Relaxed structures from a DFT study of the etch step (*NH)SiF3 + HF(g) + H2O(g) → *NH2 + H2O(g) + SiF4(g) (HF breaking the last Si-N back bond, with H2O as the proton's relay) on α-cristobalite SiO2(101) with 4.9 single silanols per nm²

They can include metastable forms, forms that only their symmetry keeps from distorting, and reference structures, such as a clean host or a free molecule. Many lattices were held, and may come from another functional. Learned potentials proposed many of the starting structures, and made any amorphous part.

A slab (4 F, 19 H, 1 N, 64 O and 33 Si atoms), relaxed in r2SCAN+rVV10 with the first 40 atoms held:
121
Lattice="12.8567 0 0 -2.0524 12.6918 0 0 0 27.5" pbc="T T F"
H 7.08 2.814 6
H 3.353 5.987 6
H -0.375 9.16 6
H 8.755 12.333 6
H 1.73 0.184 6.474
H 10.859 3.357 6.474
H 7.132 6.53 6.474
H 3.405 9.703 6.474
O 5.86 1.102 7.332
O 2.133 4.275 7.332
O 11.262 7.448 7.332
O 7.535 10.621 7.332
Si 6.589 2.542 7.355
Si 2.862 5.715 7.355
Si -0.866 8.888 7.355
Si 8.264 12.061 7.355
Si 2.254 0.295 7.843
O 9.267 0.518 7.773
Si 11.383 3.467 7.843
O 5.539 3.691 7.773
Si 7.656 6.64 7.843
O 1.812 6.864 7.773
Si 3.929 9.813 7.843
O 10.941 10.037 7.773
O 0 2.816 7.898
O 9.129 5.989 7.898
O 5.402 9.162 7.898
O 1.675 12.335 7.898
Si 5.232 0.017 8.345
O 2.383 1.84 8.29
Si 1.505 3.19 8.345
O 11.512 5.013 8.29
Si 10.634 6.363 8.345
O 7.785 8.186 8.29
Si 6.907 9.536 8.345
O 4.058 11.358 8.29
O 7.806 2.577 8.414
O 4.078 5.75 8.414
O 0.351 8.923 8.414
O 9.481 12.096 8.414
Si 10.776 11.238 8.848
Si 9.111 1.722 8.852
O 10.41 2.679 8.864
Si 5.378 4.892 8.857
O 6.681 5.847 8.865
Si 1.649 8.063 8.851
O 2.951 9.022 8.868
O -0.771 12.186 8.869
O 1.53 3.857 9.807
O 10.675 7.011 9.819
O 6.937 10.172 9.825
O 5.224 0.609 9.858
O 1.44 7.48 10.344
O 10.536 10.657 10.335
O 8.95 1.156 10.354
O 5.186 4.327 10.36
O 0.192 2.106 11.222
O 9.234 5.313 11.204
O 5.473 8.503 11.232
Si 4.631 0.392 11.345
Si 0.891 3.567 11.252
Si 10.005 6.736 11.256
Si 6.266 9.918 11.266
O 1.76 11.678 11.384
O -0.183 4.721 11.608
O 8.975 7.93 11.595
O 5.249 11.126 11.596
O 3.633 1.604 11.728
Si 9.458 1.36 11.882
Si 5.693 4.533 11.889
Si 1.931 7.644 11.877
Si 11.039 10.821 11.86
O -0.355 10.144 12.02
O 10.941 0.766 12.109
O 7.165 3.915 12.095
O 3.413 7.046 12.077
O 9.551 2.922 12.282
O 2.073 3.652 12.343
O 5.814 6.1 12.272
O 2.031 9.206 12.297
O -1.632 12.371 12.276
Si 12.494 1.094 12.371
Si 8.706 4.294 12.359
O 11.165 6.75 12.384
Si 4.946 7.457 12.359
O 7.429 9.913 12.39
Si 1.161 10.559 12.37
O 5.809 0.365 12.451
Si -0.391 5.858 12.745
O 8.434 0.54 12.813
Si 3.366 2.796 12.803
O 0.897 6.838 12.826
Si 8.74 9.04 12.753
O 10.009 10.048 12.838
Si 5.119 12.234 12.787
O 4.66 3.763 12.867
O -0.115 1.786 13.824
O 8.909 5.03 13.803
O 5.069 8.155 13.826
O 1.248 11.181 13.895
H 0.809 1.822 14.125
H 4.762 10.363 14.07
O 2.899 2.226 14.245
H 9.789 4.939 14.194
O -0.745 5.156 14.172
H 8.675 7.376 14.246
H 5.941 8.171 14.246
O 8.428 8.307 14.168
N 5.017 11.338 14.24
H -0.376 4.28 14.337
H 0.638 10.784 14.525
H 3.48 1.67 14.795
H 2.231 12.351 14.861
F 6.818 1.398 14.969
H 5.916 1.093 15.079
O 4.519 0.412 15.445
Si 5.719 11.518 15.755
F 6.965 12.464 15.807
F 6.173 10.085 16.242
H 4.77 0.034 16.298
F 4.697 11.999 16.871

A slab (4 F, 19 H, 1 N, 64 O and 33 Si atoms), relaxed in r2SCAN+rVV10 with the first 40 atoms held:
121
Lattice="12.8567 0 0 -2.0524 12.6918 0 0 0 27.5" pbc="T T F"
H 7.08 2.814 6
H 3.353 5.987 6
H -0.375 9.16 6
H 8.755 12.333 6
H 1.73 0.184 6.474
H 10.859 3.357 6.474
H 7.132 6.53 6.474
H 3.405 9.703 6.474
O 5.86 1.102 7.332
O 2.133 4.275 7.332
O 11.262 7.448 7.332
O 7.535 10.621 7.332
Si 6.589 2.542 7.355
Si 2.862 5.715 7.355
Si -0.866 8.888 7.355
Si 8.264 12.061 7.355
Si 2.254 0.295 7.843
O 9.267 0.518 7.773
Si 11.383 3.467 7.843
O 5.539 3.691 7.773
Si 7.656 6.64 7.843
O 1.812 6.864 7.773
Si 3.929 9.813 7.843
O 10.941 10.037 7.773
O 0 2.816 7.898
O 9.129 5.989 7.898
O 5.402 9.162 7.898
O 1.675 12.335 7.898
Si 5.232 0.017 8.345
O 2.383 1.84 8.29
Si 1.505 3.19 8.345
O 11.512 5.013 8.29
Si 10.634 6.363 8.345
O 7.785 8.186 8.29
Si 6.907 9.536 8.345
O 4.058 11.358 8.29
O 7.806 2.577 8.414
O 4.078 5.75 8.414
O 0.351 8.923 8.414
O 9.481 12.096 8.414
Si 1.646 8.063 8.85
Si 9.109 1.721 8.852
O 10.41 2.676 8.866
Si 5.379 4.895 8.858
O 6.683 5.848 8.863
O 2.951 9.019 8.868
Si 10.778 11.237 8.851
O -0.771 12.188 8.868
O 5.227 0.631 9.839
O 1.545 3.828 9.825
O 10.674 7.006 9.819
O 6.934 10.167 9.832
O 1.417 7.468 10.333
O 10.549 10.66 10.34
O 8.932 1.153 10.357
O 5.196 4.353 10.37
O 0.154 2.105 11.225
O 9.242 5.305 11.209
O 5.499 8.465 11.23
Si 4.583 0.407 11.3
Si 0.892 3.547 11.269
Si 10.008 6.734 11.258
Si 6.296 9.871 11.28
O 1.763 11.674 11.336
O -0.165 4.723 11.606
O 8.978 7.926 11.595
O 5.257 11.069 11.644
O 3.592 1.62 11.661
Si 9.451 1.354 11.881
Si 5.683 4.549 11.907
Si 1.926 7.637 11.859
Si 11.055 10.822 11.868
O 3.404 7.019 12.021
O -0.334 10.16 12.027
O 10.921 0.745 12.104
O 7.159 3.931 12.117
O 9.529 2.909 12.294
O 5.791 6.103 12.344
O 2.046 9.2 12.26
O -1.634 12.376 12.278
O 5.798 0.424 12.38
Si 12.474 1.084 12.374
O 2.042 3.594 12.403
Si 8.706 4.298 12.368
O 11.171 6.742 12.382
Si 4.915 7.461 12.372
O 7.438 9.877 12.418
Si 1.19 10.565 12.366
Si -0.383 5.856 12.746
Si 5.074 12.271 12.694
O 8.411 0.525 12.816
Si 3.369 2.759 12.807
O 0.901 6.841 12.827
Si 8.771 9.02 12.782
O 10.022 10.047 12.834
O 4.651 3.744 12.852
O -0.159 1.784 13.827
O 8.918 5.023 13.814
O 4.914 8.222 13.803
O 1.385 11.222 13.844
H 4.556 10.492 14.122
H 0.73 1.709 14.203
O 3.044 2.105 14.245
H 9.812 4.968 14.184
O -0.739 5.148 14.168
H 8.661 7.31 14.213
O 8.55 8.269 14.194
H -0.374 4.27 14.33
H 5.72 8.452 14.288
N 4.748 11.489 14.278
H 1.03 10.744 14.598
H 3.879 11.917 14.64
H 3.753 1.636 14.733
F 6.312 10.034 15.423
F 7.56 12.019 15.473
F 7.643 0.579 15.652
O 4.986 0.731 15.668
Si 6.025 11.644 15.667
H 5.919 0.998 15.781
H 4.687 0.517 16.558
F 5.398 11.429 17.118

A slab (4 F, 19 H, 1 N, 64 O and 33 Si atoms), relaxed in r2SCAN+rVV10 with the first 40 atoms held:
121
Lattice="12.8567 0 0 -2.0524 12.6918 0 0 0 27.5" pbc="T T F"
H 7.08 2.814 6
H 3.353 5.987 6
H -0.375 9.16 6
H 8.755 12.333 6
H 1.73 0.184 6.474
H 10.859 3.357 6.474
H 7.132 6.53 6.474
H 3.405 9.703 6.474
O 5.86 1.102 7.332
O 2.133 4.275 7.332
O 11.262 7.448 7.332
O 7.535 10.621 7.332
Si 6.589 2.542 7.355
Si 2.862 5.715 7.355
Si -0.866 8.888 7.355
Si 8.264 12.061 7.355
Si 2.254 0.295 7.843
O 9.267 0.518 7.773
Si 11.383 3.467 7.843
O 5.539 3.691 7.773
Si 7.656 6.64 7.843
O 1.812 6.864 7.773
Si 3.929 9.813 7.843
O 10.941 10.037 7.773
O 0 2.816 7.898
O 9.129 5.989 7.898
O 5.402 9.162 7.898
O 1.675 12.335 7.898
Si 5.232 0.017 8.345
O 2.383 1.84 8.29
Si 1.505 3.19 8.345
O 11.512 5.013 8.29
Si 10.634 6.363 8.345
O 7.785 8.186 8.29
Si 6.907 9.536 8.345
O 4.058 11.358 8.29
O 7.806 2.577 8.414
O 4.078 5.75 8.414
O 0.351 8.923 8.414
O 9.481 12.096 8.414
Si 9.11 1.721 8.851
O 10.409 2.678 8.866
Si 5.378 4.893 8.854
O 6.681 5.849 8.865
Si 1.65 8.064 8.852
O 2.951 9.023 8.867
Si 10.777 11.237 8.851
O -0.772 12.187 8.868
O 5.228 0.629 9.842
O 1.536 3.84 9.818
O 10.673 7.01 9.82
O 6.916 10.189 9.82
O 1.456 7.476 10.346
O 10.541 10.657 10.34
O 8.943 1.151 10.355
O 5.193 4.324 10.357
O 0.15 2.121 11.229
O 9.225 5.325 11.209
O 5.469 8.505 11.217
Si 4.59 0.422 11.31
Si 0.883 3.566 11.262
Si 10.004 6.746 11.258
Si 6.268 9.914 11.266
O 1.753 11.697 11.347
O -0.173 4.743 11.599
O 8.978 7.942 11.598
O 5.247 11.112 11.65
O 3.596 1.64 11.659
Si 9.45 1.367 11.881
Si 5.686 4.537 11.887
Si 1.934 7.664 11.882
Si 11.049 10.826 11.868
O -0.341 10.167 12.027
O 10.92 0.761 12.13
O 7.159 3.921 12.116
O 3.415 7.067 12.113
O 9.542 2.928 12.274
O 5.808 6.104 12.265
O 2.037 9.227 12.28
O -1.643 12.382 12.269
O 5.791 0.446 12.403
Si 12.477 1.095 12.379
O 2.043 3.631 12.382
Si 8.703 4.304 12.363
O 11.161 6.753 12.389
Si 4.955 7.47 12.363
O 7.434 9.919 12.378
Si 1.177 10.591 12.377
Si -0.386 5.872 12.744
Si 5.068 12.29 12.74
O 8.401 0.566 12.82
Si 3.359 2.782 12.796
O 0.895 6.86 12.828
Si 8.743 9.053 12.758
O 10.019 10.047 12.844
O 4.648 3.763 12.854
O -0.127 1.785 13.832
O 8.918 5.02 13.814
O 5.145 8.182 13.818
O 1.349 11.256 13.852
H 0.785 1.751 14.162
O 2.984 2.143 14.228
H 9.812 4.95 14.18
O -0.736 5.161 14.166
H 6.044 8.181 14.178
O 8.395 8.307 14.161
H -0.354 4.291 14.335
H 8.692 7.393 14.256
H 4.821 10.53 14.251
N 4.789 11.552 14.322
H 1.011 10.772 14.61
H 3.84 11.782 14.635
H 3.66 1.653 14.747
F 7.153 11.327 15.004
F 7.575 0.86 15.591
O 4.832 0.815 15.703
H 5.731 1.178 15.741
Si 6.028 12.039 15.885
H 4.579 0.68 16.622
F 5.029 11.138 16.748
F 7 12.464 17.091

A slab (4 F, 19 H, 1 N, 64 O and 33 Si atoms), relaxed in r2SCAN+rVV10 with the first 40 atoms held:
121
Lattice="12.8567 0 0 -2.0524 12.6918 0 0 0 27.5" pbc="T T F"
H 7.08 2.814 6
H 3.353 5.987 6
H -0.375 9.16 6
H 8.755 12.333 6
H 1.73 0.184 6.474
H 10.859 3.357 6.474
H 7.132 6.53 6.474
H 3.405 9.703 6.474
O 5.86 1.102 7.332
O 2.133 4.275 7.332
O 11.262 7.448 7.332
O 7.535 10.621 7.332
Si 6.589 2.542 7.355
Si 2.862 5.715 7.355
Si -0.866 8.888 7.355
Si 8.264 12.061 7.355
Si 2.254 0.295 7.843
O 9.267 0.518 7.773
Si 11.383 3.467 7.843
O 5.539 3.691 7.773
Si 7.656 6.64 7.843
O 1.812 6.864 7.773
Si 3.929 9.813 7.843
O 10.941 10.037 7.773
O 0 2.816 7.898
O 9.129 5.989 7.898
O 5.402 9.162 7.898
O 1.675 12.335 7.898
Si 5.232 0.017 8.345
O 2.383 1.84 8.29
Si 1.505 3.19 8.345
O 11.512 5.013 8.29
Si 10.634 6.363 8.345
O 7.785 8.186 8.29
Si 6.907 9.536 8.345
O 4.058 11.358 8.29
O 7.806 2.577 8.414
O 4.078 5.75 8.414
O 0.351 8.923 8.414
O 9.481 12.096 8.414
Si 10.778 11.238 8.846
Si 9.109 1.719 8.854
O 10.409 2.678 8.865
Si 5.38 4.894 8.854
O 6.682 5.849 8.865
Si 1.646 8.064 8.851
O 2.953 9.017 8.868
O -0.772 12.189 8.868
O 5.239 0.627 9.844
O 1.541 3.845 9.814
O 10.666 7.007 9.823
O 6.924 10.165 9.83
O 1.414 7.481 10.338
O 10.548 10.656 10.332
O 8.943 1.148 10.356
O 5.209 4.326 10.36
O 0.155 2.112 11.209
O 9.223 5.324 11.222
Si 4.651 0.409 11.332
Si 0.884 3.556 11.252
Si 10.011 6.74 11.267
O 5.493 8.501 11.274
Si 6.292 9.908 11.29
O 1.84 11.672 11.383
O -0.176 4.724 11.598
O 8.99 7.93 11.633
O 3.634 1.611 11.695
O 5.286 11.118 11.657
Si 11.094 10.83 11.843
Si 9.459 1.358 11.881
Si 5.698 4.539 11.891
Si 1.932 7.635 11.863
O 3.409 7.003 12.001
O -0.294 10.173 11.969
O 10.933 0.746 12.108
O 7.166 3.911 12.144
O -1.607 12.386 12.248
O 9.567 2.926 12.26
O 5.815 6.099 12.288
O 2.056 9.186 12.301
O 5.872 0.47 12.405
Si 12.488 1.084 12.358
O 2.047 3.608 12.37
Si 8.717 4.292 12.369
O 11.175 6.741 12.39
Si 4.917 7.444 12.365
O 7.47 9.91 12.393
Si 1.218 10.567 12.386
Si -0.379 5.852 12.745
Si 3.366 2.778 12.795
O 0.911 6.827 12.828
Si 8.796 9.069 12.772
O 10.074 10.057 12.828
Si 5.126 12.248 12.806
O 8.424 0.591 12.851
O 4.657 3.758 12.855
O -0.125 1.774 13.815
O 8.934 4.982 13.834
O 4.916 8.102 13.846
O 1.329 11.221 13.869
H 5.778 1.457 14.094
H 0.782 1.728 14.156
H 9.845 4.958 14.166
O -0.74 5.137 14.164
O 8.54 8.384 14.225
O 3.007 2.171 14.252
H -0.357 4.267 14.329
H 8.719 7.439 14.306
H 5.744 8.299 14.298
H 4.491 10.594 14.309
N 4.96 11.494 14.317
H 1.053 10.694 14.622
H 3.777 1.835 14.755
F 8.026 11.237 14.846
O 5.596 1.589 15.04
H 4.604 12.062 15.078
H 5.975 2.452 15.243
F 6.389 9.486 15.906
Si 7.326 10.721 16.14
F 6.522 11.872 16.83
F 8.441 10.267 17.143

A slab (4 F, 19 H, 1 N, 64 O and 33 Si atoms), relaxed in r2SCAN+rVV10 with the first 40 atoms held:
121
Lattice="12.8567 0 0 -2.0524 12.6918 0 0 0 27.5" pbc="T T F"
H 7.08 2.814 6
H 3.353 5.987 6
H -0.375 9.16 6
H 8.755 12.333 6
H 1.73 0.184 6.474
H 10.859 3.357 6.474
H 7.132 6.53 6.474
H 3.405 9.703 6.474
O 5.86 1.102 7.332
O 2.133 4.275 7.332
O 11.262 7.448 7.332
O 7.535 10.621 7.332
Si 6.589 2.542 7.355
Si 2.862 5.715 7.355
Si -0.866 8.888 7.355
Si 8.264 12.061 7.355
Si 2.254 0.295 7.843
O 9.267 0.518 7.773
Si 11.383 3.467 7.843
O 5.539 3.691 7.773
Si 7.656 6.64 7.843
O 1.812 6.864 7.773
Si 3.929 9.813 7.843
O 10.941 10.037 7.773
O 0 2.816 7.898
O 9.129 5.989 7.898
O 5.402 9.162 7.898
O 1.675 12.335 7.898
Si 5.232 0.017 8.345
O 2.383 1.84 8.29
Si 1.505 3.19 8.345
O 11.512 5.013 8.29
Si 10.634 6.363 8.345
O 7.785 8.186 8.29
Si 6.907 9.536 8.345
O 4.058 11.358 8.29
O 7.806 2.577 8.414
O 4.078 5.75 8.414
O 0.351 8.923 8.414
O 9.481 12.096 8.414
Si 9.107 1.722 8.847
Si 5.376 4.893 8.849
O 10.41 2.675 8.865
O 6.682 5.845 8.866
Si 1.648 8.064 8.853
O 2.954 9.018 8.868
Si 10.779 11.239 8.854
O -0.772 12.192 8.866
O 5.263 0.633 9.837
O 1.548 3.817 9.83
O 10.679 6.999 9.826
O 6.919 10.155 9.84
O 8.916 1.155 10.345
O 5.162 4.307 10.337
O 1.427 7.484 10.343
O 10.567 10.685 10.357
Si 4.612 0.358 11.283
O 0.117 2.135 11.256
Si 0.895 3.555 11.276
O 9.265 5.324 11.262
Si 10.035 6.746 11.278
O 5.526 8.474 11.298
Si 6.296 9.895 11.307
O 1.766 11.64 11.257
O 3.59 1.56 11.635
O -0.123 4.755 11.618
O 9.012 7.945 11.614
O 5.282 11.105 11.673
Si 9.441 1.36 11.862
Si 5.709 4.484 11.851
Si 1.964 7.644 11.863
Si 11.081 10.845 11.885
O 7.179 3.833 11.989
O 3.435 7.002 11.993
O -0.307 10.197 12.042
O 10.901 0.705 12.057
O 9.575 2.916 12.279
O 5.83 6.039 12.265
O 2.081 9.203 12.277
O -1.63 12.402 12.32
O 5.767 0.359 12.417
Si 12.437 1.087 12.379
O 2.063 3.559 12.401
Si 8.692 4.274 12.352
O 11.201 6.753 12.402
Si 4.953 7.397 12.376
O 7.468 9.915 12.422
Si 1.231 10.568 12.359
Si 3.399 2.722 12.745
O 8.383 0.603 12.82
O 4.69 3.68 12.821
Si -0.341 5.88 12.766
O 0.948 6.849 12.84
Si 8.791 9.051 12.783
Si 5.087 12.272 12.78
O 10.051 10.064 12.851
O 8.827 4.996 13.804
O -0.156 1.72 13.858
O 4.963 8.013 13.867
O 1.487 11.162 13.855
H 12.381 2.614 14.037
H 1.095 12.013 14.077
O 3.226 2.015 14.216
O -0.582 5.108 14.181
O 8.522 8.315 14.202
H 8.716 7.371 14.253
H 5.786 8.174 14.342
N 4.913 11.671 14.38
H 8.267 4.575 14.492
H 4.032 11.174 14.52
H 2.331 2.028 14.579
H 11.405 5.238 14.575
F 7.533 11.704 14.965
H 4.873 1.809 15.118
H 6.132 0.889 15.164
H 6.584 2.912 15.403
F 7.117 3.749 15.386
O 5.759 1.714 15.511
Si 6.12 11.284 15.501
F 6.146 9.744 15.832
F 5.881 12.021 16.867

A slab (4 F, 19 H, 1 N, 64 O and 33 Si atoms), relaxed in r2SCAN+rVV10 with the first 40 atoms held:
121
Lattice="12.8567 0 0 -2.0524 12.6918 0 0 0 27.5" pbc="T T F"
H 7.08 2.814 6
H 3.353 5.987 6
H -0.375 9.16 6
H 8.755 12.333 6
H 1.73 0.184 6.474
H 10.859 3.357 6.474
H 7.132 6.53 6.474
H 3.405 9.703 6.474
O 5.86 1.102 7.332
O 2.133 4.275 7.332
O 11.262 7.448 7.332
O 7.535 10.621 7.332
Si 6.589 2.542 7.355
Si 2.862 5.715 7.355
Si -0.866 8.888 7.355
Si 8.264 12.061 7.355
Si 2.254 0.295 7.843
O 9.267 0.518 7.773
Si 11.383 3.467 7.843
O 5.539 3.691 7.773
Si 7.656 6.64 7.843
O 1.812 6.864 7.773
Si 3.929 9.813 7.843
O 10.941 10.037 7.773
O 0 2.816 7.898
O 9.129 5.989 7.898
O 5.402 9.162 7.898
O 1.675 12.335 7.898
Si 5.232 0.017 8.345
O 2.383 1.84 8.29
Si 1.505 3.19 8.345
O 11.512 5.013 8.29
Si 10.634 6.363 8.345
O 7.785 8.186 8.29
Si 6.907 9.536 8.345
O 4.058 11.358 8.29
O 7.806 2.577 8.414
O 4.078 5.75 8.414
O 0.351 8.923 8.414
O 9.481 12.096 8.414
Si 9.105 1.719 8.846
Si 5.379 4.892 8.849
Si 10.781 11.24 8.849
O 10.408 2.674 8.866
O 6.681 5.849 8.865
Si 1.65 8.062 8.854
O 2.952 9.022 8.868
O -0.771 12.193 8.867
O 5.239 0.646 9.832
O 1.554 3.839 9.819
O 10.64 7.01 9.824
O 6.91 10.185 9.825
O 8.916 1.114 10.332
O 5.194 4.295 10.337
O 1.459 7.471 10.347
O 10.586 10.669 10.347
Si 4.637 0.413 11.307
O 0.138 2.172 11.254
Si 0.914 3.594 11.273
O 9.301 5.337 11.324
Si 10.045 6.77 11.305
O 5.546 8.499 11.285
Si 6.304 9.926 11.297
O 1.832 11.673 11.345
O -0.109 4.789 11.615
O 3.605 1.6 11.672
O 9.019 7.96 11.678
O 5.267 11.111 11.687
Si 9.489 1.324 11.83
Si 5.758 4.49 11.845
Si 2 7.638 11.867
Si -1.734 10.863 11.861
O 10.954 0.672 12.002
O 7.22 3.83 12.007
O 3.481 7.024 12.028
O -0.274 10.192 12.035
O 9.626 2.883 12.202
O 5.891 6.055 12.216
Si 12.478 1.089 12.345
O 2.105 9.202 12.265
O -1.564 12.423 12.256
O 5.847 0.461 12.38
O 2.09 3.61 12.384
Si 8.747 4.236 12.376
O 11.261 6.826 12.367
Si 5.014 7.404 12.362
O 7.503 9.981 12.378
Si 1.258 10.569 12.373
O 8.475 0.554 12.834
Si 3.422 2.784 12.767
O 4.72 3.732 12.828
Si -0.324 5.913 12.767
Si 8.813 9.118 12.787
Si 5.115 12.305 12.77
O 0.995 6.848 12.859
O 10.086 10.121 12.851
O -0.139 1.674 13.846
O 8.952 4.831 13.862
O 5.136 8.01 13.863
O 1.465 11.221 13.858
H 12.422 2.57 14.05
O -0.621 5.171 14.183
O 8.568 8.395 14.216
O 3.263 2.175 14.274
H 6 7.924 14.284
N 4.865 11.741 14.374
H 2.409 1.783 14.491
H 8.326 4.491 14.535
H 11.308 5.2 14.455
H 3.996 11.219 14.48
H 1.089 10.748 14.606
H 6.063 0.987 15.018
H 8.426 8.975 14.971
H 4.815 1.892 15.154
H 6.522 2.978 15.398
F 7.02 3.834 15.376
O 5.72 1.755 15.499
F 7.067 10.496 15.459
Si 5.928 11.577 15.668
F 8.73 0.23 15.964
F 5.124 11.126 16.938

A slab (4 F, 19 H, 1 N, 64 O and 33 Si atoms), relaxed in r2SCAN+rVV10 with the first 40 atoms held:
121
Lattice="12.8567 0 0 -2.0524 12.6918 0 0 0 27.5" pbc="T T F"
H 7.08 2.814 6
H 3.353 5.987 6
H -0.375 9.16 6
H 8.755 12.333 6
H 1.73 0.184 6.474
H 10.859 3.357 6.474
H 7.132 6.53 6.474
H 3.405 9.703 6.474
O 5.86 1.102 7.332
O 2.133 4.275 7.332
O 11.262 7.448 7.332
O 7.535 10.621 7.332
Si 6.589 2.542 7.355
Si 2.862 5.715 7.355
Si -0.866 8.888 7.355
Si 8.264 12.061 7.355
Si 2.254 0.295 7.843
O 9.267 0.518 7.773
Si 11.383 3.467 7.843
O 5.539 3.691 7.773
Si 7.656 6.64 7.843
O 1.812 6.864 7.773
Si 3.929 9.813 7.843
O 10.941 10.037 7.773
O 0 2.816 7.898
O 9.129 5.989 7.898
O 5.402 9.162 7.898
O 1.675 12.335 7.898
Si 5.232 0.017 8.345
O 2.383 1.84 8.29
Si 1.505 3.19 8.345
O 11.512 5.013 8.29
Si 10.634 6.363 8.345
O 7.785 8.186 8.29
Si 6.907 9.536 8.345
O 4.058 11.358 8.29
O 7.806 2.577 8.414
O 4.078 5.75 8.414
O 0.351 8.923 8.414
O 9.481 12.096 8.414
Si 9.109 1.721 8.85
O 10.408 2.678 8.864
Si 5.379 4.893 8.853
O 6.68 5.849 8.864
Si 1.649 8.064 8.852
O 2.954 9.02 8.867
Si 10.777 11.237 8.852
O -0.773 12.189 8.867
O 5.235 0.632 9.846
O 1.526 3.841 9.816
O 10.66 7.018 9.818
O 6.939 10.171 9.824
O 1.442 7.481 10.345
O 10.552 10.659 10.343
O 8.94 1.149 10.352
O 5.195 4.318 10.353
O 0.11 2.143 11.234
O 9.19 5.36 11.217
O 5.456 8.525 11.245
Si 4.583 0.393 11.306
Si 0.864 3.577 11.258
Si 9.985 6.772 11.257
Si 6.259 9.931 11.26
O 1.731 11.675 11.281
O -0.179 4.766 11.592
O 8.967 7.977 11.6
O 5.247 11.158 11.557
O 3.598 1.616 11.68
Si 9.431 1.39 11.878
Si 5.677 4.539 11.886
Si 1.92 7.675 11.881
Si 11.043 10.847 11.874
O 10.891 0.766 12.149
O 7.15 3.927 12.134
O 3.398 7.068 12.099
O -0.354 10.185 12.068
O 9.545 2.956 12.244
O 5.795 6.109 12.253
O 2.028 9.238 12.275
O -1.656 12.408 12.258
O 5.75 0.361 12.438
Si 12.449 1.112 12.384
O 2.033 3.626 12.369
Si 8.694 4.322 12.365
O 11.144 6.772 12.386
Si 4.933 7.469 12.368
O 7.41 9.957 12.394
Si 1.175 10.607 12.368
Si -0.402 5.89 12.739
Si 5.083 12.263 12.728
O 8.348 0.635 12.82
Si 3.348 2.782 12.789
O 4.634 3.764 12.846
O 0.879 6.875 12.829
Si 8.726 9.089 12.757
O 9.997 10.085 12.845
O -0.156 1.798 13.839
O 8.923 5.011 13.825
O 5.095 8.149 13.839
O 1.406 11.323 13.802
H 0.75 1.753 14.184
O 2.956 2.179 14.236
H 9.83 4.967 14.164
O -0.767 5.169 14.153
H 5.99 8.165 14.207
O 8.367 8.365 14.169
H 4.606 10.529 14.212
N 5.021 11.46 14.242
H -0.373 4.306 14.33
H 8.726 7.484 14.328
H 0.937 11.079 14.618
H 3.597 1.649 14.746
H 2.797 12.558 14.806
F 7.481 12.029 15.307
O 4.63 0.434 15.567
Si 5.97 11.734 15.601
H 5.469 0.631 16.006
H 1.436 12.19 16.255
F 7.476 0.311 16.388
F 0.743 11.541 16.372
F 5.872 10.503 16.569

A slab (4 F, 19 H, 1 N, 64 O and 33 Si atoms), relaxed in r2SCAN+rVV10 with the first 40 atoms held:
121
Lattice="12.8567 0 0 -2.0524 12.6918 0 0 0 27.5" pbc="T T F"
H 7.08 2.814 6
H 3.353 5.987 6
H -0.375 9.16 6
H 8.755 12.333 6
H 1.73 0.184 6.474
H 10.859 3.357 6.474
H 7.132 6.53 6.474
H 3.405 9.703 6.474
O 5.86 1.102 7.332
O 2.133 4.275 7.332
O 11.262 7.448 7.332
O 7.535 10.621 7.332
Si 6.589 2.542 7.355
Si 2.862 5.715 7.355
Si -0.866 8.888 7.355
Si 8.264 12.061 7.355
Si 2.254 0.295 7.843
O 9.267 0.518 7.773
Si 11.383 3.467 7.843
O 5.539 3.691 7.773
Si 7.656 6.64 7.843
O 1.812 6.864 7.773
Si 3.929 9.813 7.843
O 10.941 10.037 7.773
O 0 2.816 7.898
O 9.129 5.989 7.898
O 5.402 9.162 7.898
O 1.675 12.335 7.898
Si 5.232 0.017 8.345
O 2.383 1.84 8.29
Si 1.505 3.19 8.345
O 11.512 5.013 8.29
Si 10.634 6.363 8.345
O 7.785 8.186 8.29
Si 6.907 9.536 8.345
O 4.058 11.358 8.29
O 7.806 2.577 8.414
O 4.078 5.75 8.414
O 0.351 8.923 8.414
O 9.481 12.096 8.414
Si 9.107 1.72 8.849
Si 10.78 11.24 8.847
O 10.407 2.677 8.864
Si 5.376 4.89 8.853
O 6.68 5.846 8.866
Si 1.65 8.066 8.855
O 2.955 9.02 8.866
O -0.772 12.192 8.866
O 5.269 0.646 9.828
O 1.548 3.834 9.822
O 10.637 6.999 9.83
O 6.919 10.164 9.833
O 8.934 1.123 10.34
O 5.17 4.298 10.341
O 10.567 10.675 10.344
O 1.446 7.507 10.357
O 0.094 2.153 11.207
Si 4.603 0.393 11.269
Si 0.885 3.568 11.263
O 9.206 5.357 11.295
Si 10.003 6.764 11.295
O 5.509 8.505 11.301
Si 6.277 9.928 11.293
O 1.762 11.67 11.253
O 3.577 1.596 11.591
O -0.132 4.77 11.608
O 5.254 11.138 11.629
O 9.003 7.983 11.654
Si 9.443 1.356 11.86
Si 5.683 4.49 11.867
Si 1.948 7.684 11.889
Si 11.094 10.878 11.86
O -0.306 10.214 12.042
O 10.907 0.721 12.107
O 7.149 3.848 12.057
O 3.421 7.058 12.072
O 9.562 2.922 12.212
O 5.807 6.055 12.241
O -1.597 12.441 12.248
O 2.067 9.243 12.311
O 5.761 0.402 12.401
Si 12.45 1.115 12.35
O 2.036 3.546 12.399
Si 8.675 4.267 12.378
O 11.19 6.77 12.391
Si 4.96 7.422 12.384
O 7.455 9.975 12.404
Si 1.224 10.615 12.367
O 8.392 0.587 12.823
Si 3.377 2.709 12.756
O 4.641 3.713 12.836
Si -0.359 5.893 12.758
O 0.915 6.887 12.844
Si 8.789 9.126 12.775
O 10.042 10.148 12.844
Si 5.067 12.292 12.753
O -0.196 1.807 13.814
O 8.767 4.846 13.884
O 5.089 8.031 13.885
O 1.458 11.243 13.853
H 1.214 12.166 14.002
O 3.103 1.914 14.146
H 0.702 1.762 14.171
H 9.627 5.123 14.22
O -0.678 5.172 14.18
O 8.568 8.374 14.195
H -0.437 4.242 14.267
H 5.974 8.042 14.269
N 4.87 11.598 14.314
H 3.997 11.078 14.396
H 3.651 2.102 14.937
H 8.445 8.92 14.976
Si 5.927 11.419 15.586
F 7.032 12.526 15.631
F 6.694 10.035 15.673
F 4.569 2.257 16.305
H 4.662 1.424 16.801
F 5.124 11.478 16.964
H 3.529 12.323 17.365
O 4.769 0.123 17.557
H 4.749 0.236 18.512
